Relaxed structures from a DFT study of Al vacancy in Al4Ca (I4/mmm)

They can include metastable forms and reference structures, such as a clean host or a free molecule. Learned potentials proposed many of the starting structures, and made any amorphous part.

A periodic cell (Al99Ca25), relaxed in r2SCAN:
124
Lattice="0 0 -11.1918 10.8328 -10.8328 -5.5959 -10.8328 -10.8328 5.5959" pbc="T T T"
Al 8.665 -12.995 -15.52
Al 6.496 -12.992 -13.995
Al 8.666 -10.819 -13.998
Al 6.505 -8.65 -13.983
Al 6.482 -15.166 -12.472
Al 6.502 -10.827 -12.463
Ca -0.001 -17.333 -11.182
Ca 4.319 -17.326 -11.195
Ca -0.001 -12.998 -11.182
Ca 4.319 -13.005 -11.195
Ca 4.342 -8.657 -11.202
Al -2.167 -19.471 -9.916
Al 2.165 -19.497 -9.919
Al 2.138 -15.165 -9.916
Al 6.495 -15.166 -9.925
Al -2.167 -10.86 -9.916
Al 2.165 -10.834 -9.919
Al 6.501 -10.825 -9.92
Al -2.167 -6.503 -9.924
Al 2.174 -6.498 -9.92
Al -0.006 -19.482 -8.387
Al 2.15 -17.326 -8.387
Al -2.167 -17.229 -8.448
Al -4.23 -15.166 -8.448
Al -0.104 -15.166 -8.447
Al 4.319 -15.166 -8.402
Al -2.167 -13.102 -8.448
Al 2.15 -13.005 -8.387
Al 6.492 -12.997 -8.399
Al -4.328 -10.849 -8.387
Al -0.006 -10.848 -8.387
Al 4.331 -10.833 -8.392
Al 8.666 -10.797 -8.383
Al -2.167 -8.68 -8.402
Al 2.165 -8.667 -8.392
Al 6.5 -8.651 -8.402
Al -4.337 -6.507 -8.399
Al 0.002 -6.507 -8.399
Al 4.348 -6.499 -8.402
Al -2.167 -4.333 -8.395
Al 2.202 -4.333 -8.383
Al 0.002 -2.159 -8.399
Al -0.003 -21.66 -6.867
Al -4.314 -17.312 -6.861
Al -0.02 -17.312 -6.86
Al 4.327 -17.329 -6.867
Al -4.314 -13.019 -6.861
Al -0.02 -13.019 -6.861
Al 4.327 -13.002 -6.867
Al 8.666 -12.982 -6.876
Al -4.331 -8.671 -6.867
Al -0.004 -8.671 -6.867
Al 4.334 -8.665 -6.867
Al 0.016 -4.333 -6.876
Ca -2.167 -19.473 -5.583
Ca 2.157 -19.489 -5.606
Ca -6.474 -15.166 -5.584
Ca -2.167 -15.165 -5.619
Ca 2.14 -15.166 -5.583
Ca -2.167 -10.858 -5.583
Ca -6.491 -10.842 -5.606
Ca 2.157 -10.842 -5.606
Ca 6.504 -10.819 -5.599
Ca -2.167 -6.498 -5.6
Ca 2.179 -6.494 -5.599
Ca 6.499 -6.5 -5.586
Ca -2.167 -2.167 -5.6
Al -0.002 -21.657 -4.324
Al -4.286 -17.286 -4.3
Al -0.048 -17.285 -4.299
Al 4.324 -17.33 -4.324
Al -8.659 -13.001 -4.324
Al -4.287 -13.046 -4.299
Al -0.047 -13.046 -4.299
Al 4.325 -13.001 -4.324
Al -4.332 -8.673 -4.324
Al -0.002 -8.674 -4.324
Al 4.334 -8.665 -4.323
Al 0.003 -4.333 -4.329
Al -0.001 -19.484 -2.806
Al 2.151 -17.332 -2.806
Al 4.296 -15.166 -2.787
Al -6.485 -13 -2.807
Al 2.151 -12.999 -2.806
Al -8.668 -10.831 -2.796
Al -4.333 -10.847 -2.807
Al -0.002 -10.848 -2.806
Al 4.333 -10.831 -2.796
Al -6.502 -8.665 -2.796
Al -2.167 -8.701 -2.787
Al 2.168 -8.665 -2.796
Al -4.341 -6.502 -2.803
Al 0.006 -6.502 -2.803
Al 4.348 -6.494 -2.791
Al -2.167 -4.333 -2.799
Al 2.18 -4.333 -2.807
Al 0.006 -2.164 -2.804
Al -2.168 -17.146 -2.672
Al -4.146 -15.166 -2.673
Al -0.189 -15.165 -2.671
Al -2.167 -13.184 -2.673
Al 2.165 -19.498 -1.271
Al -2.167 -19.418 -1.279
Al -6.419 -15.166 -1.28
Al 2.084 -15.165 -1.28
Al -2.168 -10.913 -1.279
Al -6.5 -10.833 -1.271
Al 2.165 -10.833 -1.271
Al -2.167 -6.516 -1.28
Al 2.171 -6.496 -1.271
Al 2.171 -2.169 -1.271
Ca -0.006 -21.652 -0.003
Ca -8.653 -13.005 -0.003
Ca -4.334 -12.999 0.009
Ca -4.328 -8.679 -0.003
Ca -0.006 -8.679 -0.003
Ca -4.333 -4.333 -0.004
Ca -0.002 -4.333 -0.004
Al -2.167 -15.165 0.964
Al -6.473 -15.166 1.275
Al -6.499 -10.833 1.272
Al -6.484 -13.005 2.804
Al -8.665 -10.833 2.8
Al -6.5 -8.667 2.8

A periodic cell (Al99Ca25), relaxed in r2SCAN:
124
Lattice="0 0 -11.1918 10.8328 -10.8328 -5.5959 -10.8328 -10.8328 5.5959" pbc="T T T"
Al 6.469 -12.999 -14.005
Al 8.666 -10.816 -13.997
Al 6.498 -8.666 -13.996
Al 6.503 -10.835 -12.464
Ca 4.338 -12.999 -11.182
Ca 4.335 -8.668 -11.192
Ca 8.666 -8.671 -11.201
Ca 0.004 -4.337 -11.192
Ca 0.085 -12.999 -11.119
Al -2.167 -15.111 -10.06
Al -2.167 -10.886 -10.06
Al -2.167 -19.479 -9.931
Al 2.157 -15.157 -9.898
Al 2.157 -10.84 -9.898
Al 6.502 -10.836 -9.919
Al -2.167 -6.518 -9.931
Al 2.171 -6.503 -9.924
Al -2.167 -2.166 -9.915
Al -2.167 -17.267 -8.451
Al -2.167 -8.73 -8.451
Al 0 -19.499 -8.4
Al 2.166 -17.331 -8.394
Al 4.333 -15.166 -8.387
Al -4.276 -15.108 -8.393
Al -0.058 -15.108 -8.393
Al -2.167 -12.999 -8.393
Al 6.484 -12.999 -8.386
Al -4.276 -10.889 -8.394
Al -0.058 -10.889 -8.394
Al 4.333 -10.831 -8.387
Al 8.666 -10.802 -8.378
Al 2.166 -8.666 -8.394
Al 6.491 -8.672 -8.397
Al -4.334 -6.499 -8.4
Al 0 -6.499 -8.4
Al 4.339 -6.492 -8.394
Al -2.167 -4.348 -8.401
Al 2.16 -4.341 -8.39
Al 0.03 -2.166 -8.409
Al 2.101 -12.999 -8.336
Al -4.326 -17.323 -6.89
Al -0.008 -17.323 -6.889
Al 4.313 -12.999 -6.856
Al -4.326 -8.674 -6.889
Al -0.008 -8.674 -6.889
Al 4.329 -8.661 -6.864
Al -4.33 -4.329 -6.868
Al -0.004 -4.329 -6.868
Al -0.004 -0.002 -6.868
Al -4.28 -12.999 -6.727
Al -0.054 -12.999 -6.727
Ca -2.167 -15.25 -5.668
Ca -2.167 -10.747 -5.668
Ca -6.459 -15.153 -5.593
Ca 2.125 -15.153 -5.593
Ca -10.829 -10.828 -5.596
Ca -6.459 -10.845 -5.593
Ca 2.125 -10.845 -5.593
Ca 6.495 -10.828 -5.596
Ca -6.498 -6.497 -5.596
Ca -2.167 -6.493 -5.605
Ca 2.164 -6.497 -5.596
Ca -2.167 -2.166 -5.596
Ca 2.161 -2.166 -5.586
Al -4.308 -17.346 -4.33
Al -0.026 -17.346 -4.329
Al 4.328 -17.335 -4.328
Al -8.582 -12.999 -4.305
Al 4.248 -12.999 -4.305
Al -8.662 -8.662 -4.328
Al -4.308 -8.651 -4.329
Al -0.026 -8.651 -4.33
Al 4.328 -8.662 -4.328
Al -4.33 -4.329 -4.323
Al -0.003 -4.329 -4.323
Al -0.003 -0.003 -4.323
Al -3.773 -12.999 -4.106
Al -0.561 -12.999 -4.106
Al -6.328 -12.999 -2.865
Al 1.994 -12.999 -2.865
Al 0.008 -19.505 -2.801
Al 2.159 -17.325 -2.798
Al -4.369 -15.201 -2.798
Al 0.036 -15.201 -2.798
Al 4.339 -15.174 -2.794
Al -8.673 -10.823 -2.794
Al -4.369 -10.796 -2.798
Al 0.036 -10.796 -2.798
Al 4.339 -10.823 -2.794
Al -6.494 -8.672 -2.798
Al 2.159 -8.672 -2.798
Al -4.342 -6.492 -2.801
Al 0.008 -6.492 -2.801
Al 4.333 -6.498 -2.798
Al -2.167 -4.363 -2.782
Al 2.166 -4.333 -2.791
Al 0.015 -2.166 -2.79
Al -2.167 -17.16 -2.73
Al -2.167 -8.838 -2.73
Al -2.167 -14.605 -1.49
Al -2.167 -11.392 -1.49
Al 2.17 -19.493 -1.268
Al -2.167 -19.413 -1.291
Al -6.515 -15.14 -1.266
Al 2.181 -15.14 -1.266
Al -6.515 -10.858 -1.266
Al 2.181 -10.858 -1.266
Al -2.167 -6.584 -1.291
Al -6.503 -6.504 -1.268
Al 2.17 -6.504 -1.268
Al -2.167 -2.166 -1.276
Ca -4.321 -17.29 -0.003
Ca -0.013 -17.29 -0.003
Ca -8.669 -8.668 0
Ca -4.321 -8.707 -0.003
Ca -0.013 -8.707 -0.003
Ca -4.338 -4.337 0
Ca -4.419 -12.999 0.072
Al -6.491 -15.157 1.294
Al -6.491 -10.84 1.294
Al -8.667 -10.831 2.805
Al -6.5 -8.666 2.798
Al -6.435 -12.999 2.855
Al -8.647 -12.999 4.336
